Relaxed structures: Al0.0625Ga0.9375As0.5625Sb0.4375/In0.4375Al0.1875Ga0.375As on InP(001)

Each layer is strained to the substrate's lattice, and an alloy is one quasirandom cell.

A superlattice of the two layers (Al7As39Ga29In12Sb9), relaxed in r2SCAN:
96
Lattice="8.3226 0 0 0 8.3226 0 0 0 34.8566" pbc="T T T"
Al 8.316 0.036 0.848
Ga 4.163 0.061 0.792
Ga 4.242 4.1 0.779
Ga 8.23 4.126 0.827
As 2.099 0.043 2.189
As 6.219 0.036 2.187
Sb 2.094 4.133 2.266
As 6.216 4.125 2.254
Ga 6.226 2.043 3.648
Ga 6.16 6.275 3.551
Ga 2.173 6.372 3.622
Ga 2.086 1.964 3.725
As 4.18 6.301 5.03
As 4.172 2.033 5.056
As 8.305 2.012 5.054
Sb 8.313 6.286 5.075
Ga 4.161 4.168 6.319
Ga 0.001 4.035 6.432
Ga 4.175 0.008 6.502
Ga 8.308 0.103 6.611
As 2.114 0.042 7.939
As 6.206 0.045 7.93
Sb 2.12 4.133 7.939
Sb 6.203 4.133 7.938
Ga 6.236 6.367 9.328
Ga 6.131 1.968 9.447
Ga 2.084 6.349 9.356
Ga 2.194 1.986 9.47
As 4.179 2.005 10.939
Sb 8.307 2.024 10.923
Sb 4.178 6.29 10.917
Sb 8.303 6.31 10.909
Ga 4.247 4.05 12.306
Ga 8.212 4.17 12.398
Ga 4.164 0.083 12.49
Al 8.32 0.002 12.594
Sb 2.101 4.149 13.81
As 6.198 4.139 13.819
As 2.102 0.028 13.911
As 6.219 0.02 13.905
Ga 6.146 6.222 15.218
Ga 2.066 2.029 15.348
Ga 6.247 2.1 15.274
Ga 2.186 6.313 15.291
As 4.174 2.073 16.624
As 8.301 2.141 16.695
Sb 8.311 6.174 16.732
As 4.183 6.254 16.698
Ga 0.001 4.039 18.249
In 4.156 4.122 18.232
In 4.185 0.043 18.258
In 8.297 0.108 18.333
As 1.977 4.039 19.72
As 6.342 4.044 19.708
As 2.1 0.108 19.85
As 6.219 0.099 19.889
Al 6.258 2.124 21.242
In 2.038 6.199 21.23
In 6.284 6.183 21.242
Al 2.061 2.113 21.257
As 4.175 2.2 22.574
As 8.305 2.087 22.658
As 4.16 6.134 22.746
As 0.001 6.244 22.859
In 4.184 0.05 24.117
Ga 8.305 0.054 24.127
Ga 4.179 4.118 24.116
Ga 8.312 4.115 24.116
As 2.082 4.056 25.437
As 1.976 0.104 25.545
As 6.249 4.146 25.518
As 6.352 0.004 25.626
Al 2.049 2.118 26.925
Ga 6.282 2.112 26.936
In 2.051 6.203 26.942
Ga 6.287 6.2 26.957
As 4.158 2.087 28.205
As 0.009 2.196 28.334
As 4.262 6.241 28.351
As 8.237 6.127 28.472
In 8.317 0.047 29.85
In 4.17 0.059 29.849
In 4.18 4.108 29.862
Ga 8.301 4.107 29.889
As 1.988 4.062 31.333
As 2.079 0.092 31.426
As 6.245 0.116 31.415
As 6.333 4.046 31.368
Al 2.051 2.103 32.834
Al 6.27 2.082 32.843
In 6.255 6.239 32.818
In 2.061 6.211 32.854
As 4.17 2.092 34.176
As 8.312 2.073 34.258
As 4.176 6.235 34.387
As 8.3 6.249 34.428
